Relaxed structures: Au3TaSe4

In Au3TaSe4, one Ta atom in 4 was replaced by V or Zr. All runs used one cell of 32 atoms, in which the atoms and the lattice relaxed.

V substituting for Ta in Au3TaSe4 (P-43m), 1 in 4, relaxed in r2SCAN (VASP):
{"group": "I-43m", "cell": {"a": 12.123}, "sites": [["Au", "12d", 0, 0.25, 0.5], ["Au", "12e", 0, 0, 0.2486], ["Se", "8c", 0.1152, 0.1152, 0.1152], ["Se", "24g", 0.1189, 0.1189, 0.6195], ["Ta", "6b", 0, 0, 0.5], ["V", "2a", 0, 0, 0]]}

V substituting for Ta in Au3TaSe4 (P-43m), 1 in 4, relaxed in PBEsol (GPAW):
{"group": "I-43m", "cell": {"a": 12.036}, "sites": [["Au", "12d", 0, 0.25, 0.5], ["Au", "12e", 0, 0, 0.2487], ["Se", "8c", 0.1162, 0.1162, 0.1162], ["Se", "24g", 0.1199, 0.1199, 0.6204], ["Ta", "6b", 0, 0, 0.5], ["V", "2a", 0, 0, 0]]}

Zr substituting for Ta in Au3TaSe4 (P-43m), 1 in 4, relaxed in r2SCAN (VASP):
{"group": "I-43m", "cell": {"a": 12.188}, "sites": [["Au", "12d", 0, 0.25, 0.5], ["Au", "12e", 0, 0, 0.2492], ["Se", "8c", 0.1231, 0.1231, 0.1231], ["Se", "24g", 0.1179, 0.1179, 0.618], ["Ta", "6b", 0, 0, 0.5], ["Zr", "2a", 0, 0, 0]]}

Zr substituting for Ta in Au3TaSe4 (P-43m), 1 in 4, relaxed in PBEsol (GPAW):
{"group": "I-43m", "cell": {"a": 12.092}, "sites": [["Au", "12d", 0, 0.25, 0.5], ["Au", "12e", 0, 0, 0.2492], ["Se", "8c", 0.1237, 0.1237, 0.1237], ["Se", "24g", 0.1189, 0.1189, 0.6191], ["Ta", "6b", 0, 0, 0.5], ["Zr", "2a", 0, 0, 0]]}
